Relaxed point defects in Y2TiO5 (Pnma)

Each is one defect in a periodic cell, named by the atoms that it adds and removes. Nearby atoms may have rearranged, and its site needn't be the most stable one. Unless it was free, the lattice is the bulk crystal's, which may come from another functional.

One interstitial Co atom (CoO60Ti12Y24, charge +2, atomic moments summing to 2.9 μB), loosely relaxed in r2SCAN:
97
Lattice="10.3399 0 0 0 11.0615 0 0 0 11.2424" pbc="T T T"
O 2.329 0.926 0.502
O 2.33 4.604 0.502
O 2.357 8.296 0.5
Y 3.772 2.765 0.658
Y 3.762 6.414 0.682
Y 3.761 10.179 0.682
O 5.158 8.296 1.125
O 5.122 0.93 1.188
O 5.122 4.599 1.187
O 7.904 0.924 1.288
Ti 8.562 2.765 1.337
O 7.904 4.607 1.288
O 8.066 8.296 1.276
Ti 8.555 6.375 1.416
Ti 8.555 10.217 1.416
O 10.29 2.765 1.747
O 10.289 6.427 1.787
O 10.289 10.165 1.786
Y 1.211 0.937 2.534
Y 1.211 4.593 2.534
O 2.546 2.765 2.599
O 2.523 6.451 2.594
Y 1.208 8.296 2.551
O 2.524 10.142 2.594
O 7.701 2.765 3.024
Y 6.348 0.935 3.128
Y 6.348 4.595 3.127
O 7.682 6.47 3.055
Y 6.336 8.296 3.118
O 7.682 10.122 3.056
O 5.133 2.765 3.9
O 5.114 6.46 3.857
O 5.114 10.132 3.857
O 2.763 0.922 4.328
Ti 3.396 2.765 4.298
O 2.763 4.608 4.328
Ti 3.384 6.447 4.287
O 2.751 8.296 4.318
Ti 3.384 10.145 4.287
O 10.282 0.924 4.446
O 10.282 4.606 4.446
O 10.274 8.296 4.452
Y 8.943 2.765 4.977
Y 8.945 6.449 4.981
Y 8.945 10.143 4.981
O 7.491 0.91 5.131
O 7.491 4.621 5.131
O 7.454 8.296 5.166
O 2.855 2.765 6.119
O 2.871 6.46 6.115
O 2.871 10.132 6.115
Y 1.434 8.296 6.241
Y 1.421 0.937 6.252
Y 1.421 4.594 6.252
O 0.056 2.766 6.801
O 0.091 6.45 6.786
O 0.091 10.142 6.786
Ti 6.954 0.936 6.944
O 7.584 2.765 6.916
Ti 6.954 4.595 6.943
O 7.628 6.452 6.942
O 7.628 10.14 6.942
Ti 7.034 8.296 7.011
O 5.224 0.924 7.352
O 5.224 4.607 7.352
O 5.353 8.295 7.65
Y 3.979 2.766 8.131
Y 3.957 6.423 8.116
Y 3.958 10.169 8.116
O 2.64 0.93 8.212
O 2.64 4.601 8.212
O 2.664 8.296 8.208
Y 9.188 6.338 8.623
Y 9.188 10.255 8.623
O 7.809 0.934 8.657
Y 9.151 2.766 8.732
O 7.809 4.597 8.656
O 7.98 8.296 8.725
O 0.068 0.942 9.499
O 0.068 4.589 9.5
O 0.092 8.295 9.571
Ti 1.805 0.937 9.918
Ti 1.806 4.595 9.918
Ti 1.879 8.296 9.932
O 2.455 2.765 9.952
O 2.441 6.447 9.951
O 2.441 10.145 9.951
O 5.258 2.765 10.068
O 5.206 6.396 10.062
O 5.206 10.196 10.061
Y 6.279 8.296 10.4
Y 6.568 0.946 10.593
Y 6.568 4.584 10.593
O 8.11 6.525 10.748
O 8.11 10.067 10.748
O 8.022 2.766 10.758
Co 8.996 8.296 10.79

One interstitial Co atom (CoO60Ti12Y24, charge +4, atomic moments summing to 2.8 μB), loosely relaxed in r2SCAN:
97
Lattice="10.3399 0 0 0 11.0615 0 0 0 11.2424" pbc="T T T"
O 2.326 0.931 0.513
O 2.328 4.6 0.513
O 2.402 8.296 0.519
Y 3.757 2.766 0.671
Y 3.753 6.378 0.704
Y 3.753 10.215 0.703
O 5.202 8.297 1.087
O 8.23 8.295 1.114
O 5.134 0.944 1.184
O 7.931 0.901 1.247
O 5.134 4.587 1.185
O 7.931 4.629 1.249
Ti 8.575 2.765 1.319
Ti 8.617 6.341 1.445
Ti 8.616 10.251 1.443
O 10.296 2.765 1.739
O 10.321 6.41 1.843
O 10.32 10.182 1.842
Y 1.225 0.953 2.551
O 2.564 2.765 2.611
Y 1.225 4.577 2.551
O 2.533 6.445 2.607
Y 1.235 8.296 2.569
O 2.533 10.148 2.607
O 7.71 2.765 2.993
O 7.688 6.558 3.007
O 7.688 10.034 3.006
Y 6.345 0.936 3.118
Y 6.346 4.595 3.118
Y 6.22 8.296 3.162
O 5.151 2.766 3.892
O 5.115 6.429 3.855
O 5.115 10.163 3.856
O 2.762 0.93 4.338
Ti 3.412 2.765 4.306
O 2.762 4.601 4.338
Ti 3.384 6.428 4.297
O 2.783 8.296 4.318
Ti 3.384 10.164 4.297
O 10.269 0.918 4.45
O 10.27 4.612 4.45
O 10.274 8.296 4.449
Y 8.94 2.766 4.972
Y 8.96 6.457 4.965
Y 8.96 10.135 4.965
O 7.489 0.877 5.126
O 7.49 4.653 5.126
O 7.359 8.296 5.171
O 2.856 2.765 6.122
O 2.864 6.46 6.119
O 2.864 10.132 6.119
Y 1.418 0.953 6.249
Y 1.419 4.578 6.248
Y 1.445 8.296 6.229
O 0.036 2.766 6.799
O 0.106 6.458 6.772
O 0.105 10.134 6.772
Ti 6.95 0.929 6.939
O 7.555 2.765 6.912
Ti 6.95 4.601 6.939
O 7.668 6.49 6.963
Ti 7.024 8.295 6.994
O 7.667 10.101 6.964
O 5.227 0.91 7.357
O 5.226 4.622 7.356
O 5.376 8.295 7.755
Y 3.965 2.766 8.116
Y 3.913 6.405 8.107
Y 3.913 10.188 8.106
O 2.62 0.936 8.218
O 2.62 4.595 8.218
O 2.629 8.297 8.24
Y 9.246 6.295 8.586
Y 9.245 10.296 8.586
O 7.81 0.914 8.657
Y 9.147 2.765 8.733
O 7.809 4.617 8.657
O 7.971 8.295 8.856
O 0.059 0.957 9.503
O 0.059 4.574 9.505
O 0.032 8.295 9.741
Ti 1.798 0.947 9.93
Ti 1.799 4.584 9.931
O 2.457 2.765 9.961
O 2.413 6.45 9.967
Ti 1.879 8.296 9.982
O 2.414 10.142 9.967
O 5.246 2.766 10.058
O 5.18 6.351 10.058
O 5.178 10.243 10.057
Y 6.081 8.298 10.255
Y 6.519 0.997 10.572
Y 6.52 4.535 10.572
Co 8.799 8.294 10.647
O 8.254 6.568 10.727
O 8.247 10.02 10.727
O 7.999 2.766 10.751
